Relaxed structures from a DFT study of a Si dangling bond (backed by three C) near the interface of SiO2 on the polar faces of 4H-SiC

They can include metastable forms and reference structures, such as a clean host or a free molecule. Learned potentials proposed many of the starting structures, and made any amorphous part.

A reaction's end (C91H11NO63Si120), relaxed in r2SCAN:
286
Lattice="11.0972 0 0 -0.4268 11.089 0 -0.8096 0.6209 25.9901" pbc="T T T"
C 4.066 4.643 0.491
C 4.94 1.641 0.643
C 3.178 7.633 0.62
C 7.968 1.049 0.733
C 0.98 5.309 0.723
C 6.165 6.87 0.693
C 8.283 9.035 0.697
C 10.857 0.12 0.759
C 1.892 2.39 0.754
C 10.02 3.06 0.78
C 7.04 3.898 0.772
C 9.191 6.075 0.81
C 0.19 8.297 0.798
C 5.311 9.823 0.779
C 2.325 10.569 0.753
Si 3.633 2.907 1.226
Si 2.762 5.861 1.164
Si 6.604 2.183 1.345
Si 5.745 5.137 1.286
Si 7.861 7.329 1.347
Si 4.886 8.092 1.327
Si 1.903 8.826 1.337
Si 7.041 10.329 1.268
Si 1.466 0.67 1.374
Si 0.612 3.587 1.379
Si 8.745 4.326 1.387
Si -0.218 6.593 1.431
Si 9.99 9.507 1.373
Si 4.042 11.051 1.358
Si 9.64 1.373 1.491
C 2.761 5.852 3.122
C 6.604 2.161 3.233
C 3.63 2.908 3.157
C 5.738 5.12 3.189
C 7.885 7.327 3.231
C 4.889 8.079 3.213
C 1.914 8.814 3.226
C 7.043 10.321 3.191
C 4.045 11.045 3.237
C 1.476 0.678 3.254
C 9.61 1.398 3.327
C 0.626 3.619 3.258
C 8.744 4.366 3.261
C -0.213 6.581 3.285
C 10.007 9.53 3.255
Si 3.194 1.187 3.85
Si 5.32 3.397 3.84
Si 2.348 4.135 3.817
Si 4.46 6.348 3.822
Si 1.505 7.081 3.847
Si 6.602 8.58 3.836
Si 6.182 0.44 3.861
Si 0.218 1.906 3.917
Si 8.308 2.643 3.891
Si 10.453 4.854 3.891
Si 7.447 5.603 3.855
Si 9.59 7.813 3.887
Si 3.617 9.315 3.859
Si 0.627 10.035 3.874
Si 8.735 10.763 3.898
C 5.326 3.392 5.743
C 2.35 4.135 5.731
C 7.455 5.606 5.75
C 4.47 6.35 5.73
C 1.502 7.083 5.744
C 6.604 8.576 5.738
C 6.184 0.432 5.757
C 3.194 1.182 5.752
C 0.209 1.909 5.792
C 8.309 2.646 5.774
C 10.451 4.861 5.771
C 9.594 7.819 5.771
C 3.621 9.312 5.752
C 0.631 10.039 5.768
C 8.735 10.771 5.78
Si 1.49 0.678 6.396
Si 9.59 1.413 6.396
Si 6.601 2.156 6.389
Si 3.623 2.903 6.378
Si 0.645 3.639 6.385
Si 8.739 4.373 6.384
Si 5.747 5.117 6.372
Si 2.774 5.854 6.376
Si -0.209 6.59 6.377
Si 7.878 7.336 6.372
Si 4.898 8.076 6.37
Si 1.92 8.809 6.381
Si 10.019 9.546 6.398
Si 7.028 10.29 6.399
Si 4.049 11.036 6.383
C 1.487 0.681 8.282
C 9.589 1.416 8.275
C 6.601 2.153 8.28
C 3.625 2.897 8.271
C 0.647 3.641 8.267
C 8.747 4.373 8.265
C 5.751 5.117 8.264
C 2.774 5.855 8.27
C -0.207 6.597 8.258
C 7.878 7.34 8.254
C 4.902 8.076 8.265
C 1.922 8.812 8.268
C 10.018 9.554 8.282
C 7.03 10.293 8.293
C 4.049 11.033 8.276
Si 7.888 0.931 8.929
Si 4.896 1.665 8.927
Si 1.921 2.411 8.908
Si 10.039 3.134 8.891
Si 7.033 3.879 8.892
Si 4.047 4.619 8.909
Si 1.069 5.362 8.905
Si 9.17 6.115 8.864
Si 6.178 6.844 8.901
Si 3.202 7.58 8.909
Si 0.212 8.325 8.89
Si 8.308 9.054 8.916
Si 5.322 9.797 8.921
Si 2.345 10.54 8.904
Si -0.657 11.284 8.913
C 9.176 6.123 10.727
C 7.889 0.934 10.84
C 4.893 1.662 10.841
C 1.921 2.414 10.8
C 10.055 3.128 10.774
C 7.049 3.877 10.774
C 4.049 4.617 10.806
C 1.072 5.362 10.807
C 6.175 6.841 10.799
C 3.207 7.586 10.815
C 0.213 8.335 10.768
C 8.304 9.047 10.817
C 5.322 9.798 10.826
C 2.341 10.547 10.79
C -0.666 11.295 10.808
Si 8.788 4.39 11.312
Si 1.48 0.691 11.401
Si 0.646 3.632 11.445
Si 5.77 5.104 11.399
Si 2.782 5.859 11.444
Si -0.224 6.609 11.368
Si 7.885 7.299 11.429
Si 1.915 8.827 11.406
Si 10.023 9.56 11.401
Si 9.59 1.444 11.484
Si 6.605 2.169 11.457
Si 3.611 2.902 11.464
Si 4.912 8.076 11.469
Si 7.031 10.289 11.453
Si 4.034 11.014 11.469
C 8.866 4.402 13.109
C -0.222 6.623 13.226
C 1.472 0.692 13.259
C 5.777 5.079 13.261
C 2.799 5.878 13.35
C 7.888 7.254 13.341
C 1.905 8.839 13.275
C 10.019 9.569 13.273
C 7.027 10.29 13.344
C 6.585 2.175 13.363
C 3.588 2.904 13.39
C 0.656 3.631 13.367
C 4.927 8.073 13.412
C 4.024 10.993 13.392
C 9.573 1.471 13.478
Si 9.604 7.822 13.843
Si 3.164 1.156 13.942
Si -0.594 4.92 13.882
Si 7.529 5.4 13.907
Si 4.551 6.318 13.926
Si 1.458 7.125 13.869
Si 0.626 10.062 13.883
Si 8.737 10.786 13.95
Si 6.163 0.435 13.96
Si 0.235 1.901 13.989
Si 8.265 2.851 13.953
Si 5.294 3.409 13.953
Si 2.326 4.184 14.012
Si 6.665 8.539 13.986
Si 3.568 9.239 14.032
H 1.28 7.221 15.306
C 7.868 4.093 15.378
O 9.553 7.942 15.486
O 0.677 10.239 15.53
O 6.053 0.44 15.578
O 2.967 1.048 15.578
O 5.192 3.613 15.592
O 2.241 4.375 15.646
N -0.41 5.12 15.582
O 4.787 6.203 15.561
O 6.993 8.576 15.621
O 8.752 10.518 15.582
O 0.443 1.695 15.659
O 3.332 8.958 15.653
H 8.798 4.419 15.823
H 10.271 5.91 16.058
Si 8.496 9.008 16.144
Si 1.547 0.57 16.219
H 7.232 3.805 16.189
H -0.304 4.332 16.205
Si 5.104 4.937 16.536
O 2.36 6.757 17.05
Si 6.189 0.714 17.149
H 10.352 1.644 17.062
Si 2.377 5.136 17.077
Si 3.048 8.235 17.097
O 7.413 1.747 17.347
O 3.863 4.71 17.547
O 6.254 5.251 17.636
O 4.851 1.417 17.748
O 8.763 8.946 17.711
O 1.657 0.425 17.821
O 4.499 8.133 17.799
O 6.042 10.362 17.846
O 9.987 1.471 17.941
O 2.068 9.104 18.052
O 1.434 4.538 18.258
Si 8.594 2.126 18.383
O 8.748 3.751 18.477
Si 5.549 9.027 18.63
O 8.947 6.463 18.674
Si 8.382 7.968 18.937
Si 1.466 10.324 18.93
O 6.768 8.041 19.031
Si 4.534 2.195 19.139
Si 5.867 5.015 19.237
O 2.973 2.598 19.25
O 5.477 3.457 19.398
Si 8.701 5.049 19.452
Si 1.853 3.696 19.605
O 0.045 10.019 19.63
O 8.152 1.459 19.788
H 4.853 5.923 19.757
O 4.84 9.533 19.978
O 7.229 5.191 20.102
O 0.512 2.98 20.171
O 2.492 10.648 20.165
O 4.942 1.15 20.294
O 9.043 8.564 20.273
O 9.795 4.85 20.619
Si 4.046 10.745 20.669
O 2.404 4.669 20.813
Si 10.082 9.683 20.805
Si 8.665 1.16 21.285
Si -0.518 3.591 21.279
O 9.237 10.971 21.302
O 9.53 2.463 21.733
O 1.054 6.707 21.736
Si 1.654 5.251 22.138
O -0.226 9.029 22.061
O 7.345 0.928 22.212
O 4.519 10.652 22.219
O 0.417 4.218 22.468
Si 0.204 7.644 22.748
Si 5.616 11.515 23.064
O 9.977 6.802 23.198
O 2.551 5.499 23.466
O 5.213 1.562 23.826
O 1.159 7.921 24.033
O 8.842 4.47 24.096
O 4.13 3.706 24.222
O 9.774 2.043 24.318
O 5.086 6.001 24.3
O 3.946 8.194 24.264
O 6.689 8.25 24.276
O 2.392 10.127 24.329
O 8.712 10.388 24.329
O 6.16 10.652 24.305
O 0.004 11.244 24.33
O 2.622 1.598 24.367
Si 9.601 5.886 24.469
Si 3.685 5.183 24.588
Si 4.08 2.211 24.749
Si 5.33 7.521 24.815
Si 2.45 8.572 24.76
Si 7.322 9.678 24.834
Si 1.504 11.33 24.901
Si 9.638 11.636 24.886
Si 8.804 3.132 25.044
O 7.451 2.15 25.322
O -0.081 5.674 25.282
O 8.56 6.774 25.351
H 1 3.023 25.649
H 6.263 4.504 25.668
H -0.641 8.871 25.692
H 4.471 10.456 25.677

A reaction's end (C91H11NO63Si120), relaxed in r2SCAN:
286
Lattice="11.0972 0 0 -0.4268 11.089 0 -0.8096 0.6209 25.9901" pbc="T T T"
C 4.064 4.641 0.502
C 4.935 1.64 0.641
C 3.17 7.636 0.618
C 7.961 1.051 0.732
C 0.972 5.312 0.722
C 6.157 6.873 0.694
C 8.276 9.038 0.696
C 10.851 0.122 0.759
C 1.887 2.393 0.756
C 10.013 3.062 0.781
C 7.035 3.901 0.773
C 9.185 6.078 0.811
C 0.184 8.301 0.797
C 5.304 9.826 0.78
C 2.318 10.572 0.754
Si 3.629 2.906 1.229
Si 2.756 5.863 1.162
Si 6.597 2.186 1.342
Si 5.74 5.14 1.289
Si 7.854 7.332 1.346
Si 4.877 8.095 1.325
Si 1.897 8.83 1.336
Si 7.034 10.332 1.265
Si 1.46 0.673 1.375
Si 0.607 3.59 1.377
Si 8.739 4.329 1.386
Si -0.223 6.597 1.43
Si 9.983 9.51 1.371
Si 4.035 11.053 1.358
Si 9.634 1.376 1.49
C 2.755 5.857 3.121
C 6.599 2.166 3.231
C 3.625 2.911 3.159
C 5.733 5.126 3.192
C 7.88 7.333 3.23
C 4.882 8.085 3.212
C 1.91 8.819 3.227
C 7.039 10.325 3.187
C 4.039 11.05 3.238
C 1.473 0.683 3.256
C 9.606 1.402 3.326
C 0.623 3.624 3.258
C 8.74 4.371 3.26
C -0.216 6.586 3.285
C 10.004 9.535 3.254
Si 5.315 3.401 3.838
Si 2.346 4.14 3.816
Si 4.454 6.355 3.819
Si 1.502 7.087 3.847
Si 6.596 8.585 3.832
Si 6.176 0.444 3.856
Si 3.19 1.193 3.853
Si 0.215 1.911 3.916
Si 8.303 2.648 3.886
Si 10.45 4.859 3.888
Si 7.443 5.609 3.851
Si 9.587 7.819 3.884
Si 3.611 9.321 3.861
Si 0.624 10.041 3.875
Si 8.731 10.765 3.894
C 5.321 3.399 5.741
C 2.351 4.144 5.731
C 7.45 5.614 5.745
C 4.461 6.361 5.727
C 1.502 7.091 5.745
C 6.598 8.582 5.734
C 6.179 0.436 5.751
C 3.193 1.192 5.758
C 0.209 1.917 5.792
C 8.305 2.651 5.768
C 10.451 4.868 5.769
C 9.593 7.825 5.769
C 3.616 9.322 5.757
C 0.63 10.048 5.772
C 8.733 10.773 5.776
Si 1.49 0.688 6.401
Si 9.588 1.415 6.384
Si 6.595 2.157 6.376
Si 3.622 2.913 6.385
Si 0.648 3.649 6.381
Si 8.737 4.381 6.374
Si 5.737 5.129 6.361
Si 2.771 5.863 6.382
Si -0.207 6.597 6.372
Si 7.874 7.345 6.363
Si 4.893 8.085 6.37
Si 1.916 8.817 6.388
Si 10.02 9.55 6.397
Si 7.024 10.296 6.393
Si 4.046 11.045 6.388
C 5.737 5.134 8.248
C 7.876 7.354 8.241
C 1.491 0.696 8.291
C 9.589 1.416 8.257
C 6.594 2.151 8.261
C 3.625 2.913 8.287
C 0.656 3.654 8.262
C 8.744 4.383 8.254
C 2.77 5.866 8.284
C -0.2 6.606 8.251
C 4.898 8.086 8.267
C 1.919 8.82 8.282
C 10.024 9.558 8.283
C 7.026 10.302 8.285
C 4.047 11.045 8.286
Si 7.006 3.883 8.843
Si 9.178 6.14 8.837
Si 7.887 0.941 8.914
Si 4.894 1.678 8.939
Si 1.923 2.428 8.925
Si 10.051 3.131 8.855
Si 4.044 4.636 8.927
Si 1.065 5.373 8.919
Si 6.177 6.854 8.891
Si 3.201 7.589 8.921
Si 0.21 8.325 8.907
Si 8.308 9.07 8.904
Si 5.321 9.807 8.923
Si 2.344 10.548 8.915
Si -0.652 11.291 8.908
C 10.065 3.122 10.718
C 7.001 3.877 10.695
C 9.185 6.149 10.693
C 7.894 0.946 10.823
C 1.923 2.442 10.832
C 4.048 4.644 10.844
C 1.066 5.373 10.837
C 6.183 6.855 10.788
C 3.207 7.595 10.831
C 0.209 8.324 10.801
C 8.309 9.071 10.799
C 5.323 9.807 10.829
C 2.341 10.555 10.803
C -0.653 11.302 10.801
C 4.894 1.682 10.867
Si 8.749 4.383 11.116
Si 1.488 0.71 11.406
Si 6.624 2.187 11.448
Si 5.787 5.122 11.402
Si -0.233 6.593 11.426
Si 7.897 7.326 11.396
Si 1.915 8.831 11.423
Si 10.024 9.572 11.399
Si 7.034 10.305 11.444
Si 9.601 1.452 11.458
Si 3.615 2.932 11.51
Si 0.618 3.65 11.467
Si 2.772 5.881 11.484
Si 4.919 8.08 11.473
Si 4.037 11.028 11.478
C 8.761 4.373 12.841
C 1.495 0.724 13.262
C 5.833 5.108 13.282
C 7.917 7.299 13.293
C 1.901 8.843 13.296
C 10.028 9.592 13.27
C 7.035 10.304 13.332
C 9.601 1.48 13.441
C 6.646 2.195 13.371
C 0.58 3.657 13.42
C 2.782 5.908 13.415
C -0.247 6.575 13.358
C 4.938 8.066 13.414
C 4.038 11.015 13.391
C 3.601 2.957 13.48
Si 7.653 5.466 13.816
Si 8.373 2.906 13.892
Si 10.214 4.821 13.876
Si 9.602 7.852 13.861
Si 0.632 10.102 13.855
Si 8.738 10.807 13.943
Si 6.184 0.454 13.965
Si 3.185 1.178 13.968
Si 0.24 1.908 14.004
Si 5.384 3.428 13.958
Si 4.57 6.31 13.963
Si 1.45 7.155 13.957
Si 6.67 8.552 13.968
Si 3.594 9.255 14.038
Si 2.252 4.227 14.073
C 8.735 4.431 15.167
O 9.526 7.988 15.494
O 0.658 10.263 15.51
O 6.053 0.449 15.575
O 2.971 1.048 15.598
O 5.634 3.597 15.577
O 4.76 6.084 15.594
O 6.978 8.587 15.604
O 3.429 8.988 15.64
O 8.73 10.547 15.577
O 0.451 1.697 15.666
O 1.955 4.518 15.684
N 1.291 7.539 15.699
H 0.742 8.397 15.779
Si 1.547 0.577 16.233
H 0.746 6.855 16.212
Si 8.463 9.041 16.151
H 8.709 4.463 16.253
Si 5.188 4.816 16.54
Si 2.925 8.106 16.991
Si 6.2 0.723 17.149
H 10.399 1.787 17.105
Si 2.458 4.95 17.183
O 7.437 1.75 17.315
O 3.902 4.246 17.342
O 2.677 6.514 17.419
O 6.215 5.231 17.706
O 4.398 8.226 17.748
O 8.746 8.958 17.712
O 4.872 1.443 17.752
O 1.238 11.477 17.823
O 6.042 10.376 17.854
O 10.01 1.539 17.954
O 1.931 9.003 17.959
O 1.506 4.352 18.342
Si 8.585 2.134 18.383
O 8.675 3.759 18.513
Si 5.496 9.014 18.574
O 8.894 6.458 18.703
O 6.716 8 18.933
Si 8.327 7.97 18.924
Si 1.452 10.236 18.89
H 0.767 7.133 19.047
H 0.095 6.83 19.11
Si 4.553 2.144 19.183
Si 5.84 4.983 19.304
O 2.987 2.474 19.406
O 5.465 3.424 19.488
Si 8.66 5.051 19.492
O 0.028 9.998 19.619
Si 1.859 3.569 19.727
O 8.144 1.427 19.769
H 4.772 5.866 19.762
O 4.897 9.463 20.001
O 2.522 10.534 20.098
O 7.195 5.2 20.168
O 4.993 1.052 20.279
O 0.49 2.898 20.275
O 8.971 8.587 20.263
O 9.786 4.831 20.628
Si 4.06 10.66 20.652
Si 10.055 9.671 20.785
O 2.389 4.578 20.912
Si 8.632 1.136 21.275
Si -0.565 3.566 21.325
O 9.239 10.973 21.303
O 9.446 2.462 21.755
O 1.054 6.669 21.775
O -0.248 8.999 22.031
O 7.308 0.877 22.19
Si 1.618 5.208 22.199
O 4.48 10.598 22.224
O 0.353 4.206 22.524
Si 0.192 7.633 22.746
Si 5.58 11.476 23.049
O 9.959 6.802 23.2
O 2.507 5.465 23.53
O 5.184 1.535 23.805
O 1.14 7.94 24.032
O 8.822 4.474 24.101
O 4.155 3.704 24.232
O 9.769 2.049 24.324
O 5.069 6.004 24.302
O 3.934 8.199 24.264
O 6.681 8.248 24.276
O 2.388 10.137 24.334
O 8.698 10.395 24.329
O 6.14 10.645 24.308
O -0.005 11.243 24.33
O 2.604 1.612 24.372
Si 9.588 5.887 24.47
Si 3.682 5.171 24.608
Si 4.075 2.204 24.743
Si 5.317 7.524 24.814
Si 2.439 8.579 24.757
Si 7.31 9.678 24.831
Si 1.494 11.337 24.901
Si 9.629 11.638 24.885
Si 8.793 3.135 25.044
O 7.438 2.154 25.321
O -0.093 5.676 25.282
O 8.552 6.78 25.354
H 0.996 3.026 25.651
H 6.257 4.51 25.669
H -0.645 8.874 25.692
H 4.462 10.46 25.678

A reaction's end (C91H11NO63Si120), relaxed in r2SCAN:
286
Lattice="11.0972 0 0 -0.4268 11.089 0 -0.8096 0.6209 25.9901" pbc="T T T"
C 4.065 4.635 0.5
C 4.936 1.634 0.644
C 3.176 7.625 0.622
C 7.965 1.042 0.73
C 0.977 5.301 0.721
C 6.163 6.863 0.694
C 8.282 9.026 0.698
C 10.855 0.112 0.756
C 1.89 2.382 0.753
C 10.018 3.052 0.778
C 7.037 3.89 0.77
C 9.189 6.067 0.808
C 0.188 8.289 0.795
C 5.307 9.816 0.778
C 2.322 10.561 0.751
Si 3.63 2.898 1.228
Si 2.759 5.853 1.164
Si 6.6 2.175 1.342
Si 5.743 5.13 1.287
Si 7.859 7.321 1.346
Si 4.882 8.085 1.327
Si 1.901 8.819 1.335
Si 7.038 10.321 1.263
Si 1.464 0.661 1.371
Si 0.61 3.579 1.376
Si 8.742 4.318 1.382
Si -0.22 6.586 1.428
Si 9.988 9.5 1.37
Si 4.038 11.043 1.356
Si 9.638 1.365 1.487
C 2.755 5.844 3.12
C 6.599 2.152 3.23
C 3.624 2.899 3.157
C 5.733 5.112 3.189
C 7.88 7.319 3.229
C 4.883 8.072 3.212
C 1.909 8.806 3.225
C 7.038 10.312 3.185
C 4.039 11.037 3.236
C 1.473 0.669 3.253
C 9.606 1.389 3.324
C 0.623 3.61 3.256
C 8.74 4.357 3.256
C -0.217 6.573 3.282
C 10.005 9.522 3.253
Si 5.314 3.388 3.837
Si 2.345 4.127 3.816
Si 7.442 5.595 3.849
Si 4.453 6.342 3.818
Si 1.501 7.073 3.845
Si 6.596 8.572 3.831
Si 6.175 0.43 3.855
Si 3.189 1.18 3.851
Si 0.214 1.897 3.914
Si 8.303 2.634 3.884
Si 10.45 4.845 3.886
Si 9.586 7.805 3.883
Si 3.611 9.307 3.859
Si 0.623 10.027 3.874
Si 8.731 10.752 3.892
C 6.174 0.419 5.749
C 5.316 3.383 5.739
C 2.347 4.128 5.73
C 7.446 5.597 5.742
C 4.457 6.345 5.724
C 1.497 7.076 5.743
C 6.594 8.567 5.732
C 3.188 1.175 5.755
C 0.205 1.9 5.79
C 8.301 2.634 5.766
C 10.447 4.852 5.766
C 9.589 7.809 5.766
C 3.611 9.306 5.755
C 0.626 10.032 5.77
C 8.728 10.757 5.774
Si 1.485 0.671 6.4
Si 9.583 1.398 6.383
Si 6.589 2.14 6.374
Si 3.616 2.895 6.383
Si 0.644 3.631 6.379
Si 8.732 4.364 6.37
Si 5.733 5.113 6.358
Si 2.766 5.846 6.379
Si -0.212 6.581 6.37
Si 7.869 7.329 6.36
Si 4.888 8.069 6.367
Si 1.911 8.801 6.386
Si 10.015 9.534 6.396
Si 7.019 10.28 6.392
Si 4.04 11.029 6.386
C 8.735 4.363 8.249
C 5.73 5.116 8.243
C -0.209 6.587 8.248
C 7.866 7.337 8.237
C 1.482 0.675 8.291
C 9.581 1.397 8.257
C 6.585 2.132 8.258
C 3.617 2.891 8.284
C 0.648 3.633 8.259
C 2.762 5.846 8.279
C 4.889 8.068 8.264
C 1.91 8.802 8.278
C 10.015 9.54 8.282
C 7.018 10.285 8.284
C 4.038 11.026 8.284
Si 6.996 3.863 8.839
Si 9.166 6.119 8.83
Si 7.878 0.923 8.914
Si 4.886 1.658 8.939
Si 1.913 2.406 8.926
Si 10.042 3.112 8.853
Si 4.037 4.614 8.918
Si 1.056 5.352 8.914
Si 6.168 6.836 8.888
Si 3.191 7.571 8.916
Si 0.201 8.306 8.905
Si 8.3 9.051 8.904
Si 5.312 9.789 8.92
Si 2.335 10.528 8.916
Si -0.661 11.271 8.91
C 10.053 3.102 10.715
C 6.988 3.855 10.692
C 9.165 6.126 10.681
C 7.881 0.93 10.825
C 1.91 2.415 10.835
C 4.04 4.616 10.828
C 1.053 5.35 10.827
C 6.168 6.835 10.786
C 3.193 7.574 10.823
C 0.196 8.302 10.798
C 8.298 9.052 10.8
C 5.311 9.79 10.824
C 2.329 10.53 10.806
C -0.666 11.28 10.803
C 4.883 1.658 10.87
Si 8.735 4.361 11.112
Si 1.474 0.681 11.416
Si 5.774 5.098 11.395
Si -0.256 6.569 11.41
Si 7.884 7.306 11.393
Si 1.9 8.806 11.428
Si 10.015 9.549 11.405
Si 7.021 10.287 11.44
Si 9.589 1.433 11.456
Si 6.609 2.17 11.456
Si 3.604 2.909 11.506
Si 0.606 3.628 11.463
Si 2.767 5.851 11.462
Si 4.902 8.065 11.463
Si 4.024 11.005 11.481
C 8.741 4.347 12.838
C 1.478 0.682 13.275
C 5.818 5.085 13.275
C -0.285 6.545 13.32
C 7.899 7.278 13.29
C 1.882 8.805 13.306
C 10.016 9.566 13.278
C 7.019 10.288 13.326
C 9.585 1.46 13.436
C 6.623 2.181 13.39
C 0.566 3.632 13.418
C 2.785 5.867 13.37
C 4.916 8.058 13.402
C 4.022 10.989 13.402
C 3.585 2.929 13.475
Si 7.636 5.446 13.81
Si 8.357 2.885 13.893
Si 10.197 4.8 13.867
Si 4.56 6.302 13.934
Si 1.425 7.082 13.912
Si 9.588 7.827 13.867
Si 0.619 10.051 13.898
Si 8.724 10.787 13.934
Si 6.169 0.433 13.973
Si 3.165 1.153 13.969
Si 0.226 1.879 14.001
Si 5.354 3.418 13.973
Si 6.653 8.535 13.955
Si 3.566 9.226 14.037
Si 2.245 4.206 14.053
C 8.72 4.413 15.164
H 1.274 7.162 15.362
O 9.502 7.97 15.5
O 6.047 0.431 15.59
O 2.958 1.032 15.6
O 5.54 3.626 15.604
O 4.81 6.159 15.563
O 6.949 8.581 15.586
O 0.673 10.212 15.55
O 8.71 10.539 15.566
O 0.429 1.663 15.663
O 1.969 4.515 15.666
O 3.366 8.962 15.66
Si 8.433 9.034 16.139
Si 1.534 0.553 16.233
H 8.694 4.449 16.252
Si 5.197 4.907 16.536
H 10.354 1.751 17.08
Si 2.417 5.154 17.097
O 2.526 6.77 17.103
Si 3.167 8.268 17.127
Si 6.191 0.744 17.157
O 7.405 1.793 17.331
O 3.873 4.532 17.387
H 0.26 8.171 17.417
H -0.494 6.744 17.516
O 4.838 1.434 17.746
O 6.248 5.28 17.699
O 8.633 9.001 17.705
O 4.626 8.171 17.789
O 1.231 11.511 17.831
O 9.982 1.526 17.944
O 6.072 10.421 17.892
N -0.176 7.531 18.066
O 2.199 9.155 18.09
O 1.51 4.634 18.336
Si 8.568 2.121 18.404
O 8.661 3.733 18.596
O 8.726 6.395 18.722
H 0.553 7.184 18.675
Si 5.62 9.074 18.683
Si 8.438 7.975 18.944
Si 1.51 10.352 18.958
Si 4.5 2.197 19.141
O 6.816 8.115 19.157
O 2.931 2.575 19.265
Si 5.811 5.032 19.286
O 5.398 3.482 19.406
Si 1.856 3.711 19.645
Si 8.58 5.031 19.564
H 4.76 5.945 19.724
O 0.092 10.046 19.652
O 8.143 1.377 19.779
O 4.818 9.554 19.988
O 0.473 3.047 20.161
O 7.115 5.145 20.241
O 2.497 10.699 20.21
O 4.953 1.172 20.299
O 9.109 8.553 20.284
O 9.721 4.881 20.697
Si 4.056 10.773 20.691
Si -0.973 9.681 20.812
O 2.429 4.629 20.882
Si 8.672 1.131 21.279
Si -0.555 3.614 21.293
O 9.268 10.962 21.32
O 9.511 2.456 21.712
O 1.057 6.686 21.743
O -0.182 9.033 22.073
O 7.361 0.911 22.225
Si 1.645 5.232 22.176
O 4.525 10.67 22.238
O 0.394 4.212 22.489
Si 0.213 7.636 22.752
Si 5.63 11.519 23.081
O 9.978 6.806 23.201
O 2.526 5.494 23.508
O 5.232 1.571 23.841
O 1.163 7.9 24.043
O 8.839 4.466 24.094
O 4.12 3.701 24.224
O 9.772 2.037 24.311
O 5.079 5.993 24.305
O 3.947 8.191 24.265
O 6.688 8.243 24.276
O 2.386 10.115 24.328
O 8.713 10.378 24.33
O 6.161 10.648 24.322
O 0.004 11.243 24.328
O 2.629 1.584 24.362
Si 9.598 5.883 24.466
Si 3.681 5.175 24.604
Si 4.082 2.205 24.751
Si 5.328 7.514 24.815
Si 2.451 8.561 24.762
Si 7.324 9.667 24.835
Si 1.503 11.321 24.898
Si 9.637 11.63 24.881
Si 8.804 3.126 25.04
O 7.453 2.142 25.321
O -0.087 5.663 25.281
O 8.558 6.77 25.349
H 0.999 3.015 25.647
H 6.259 4.498 25.666
H -0.641 8.863 25.69
H 4.464 10.447 25.676
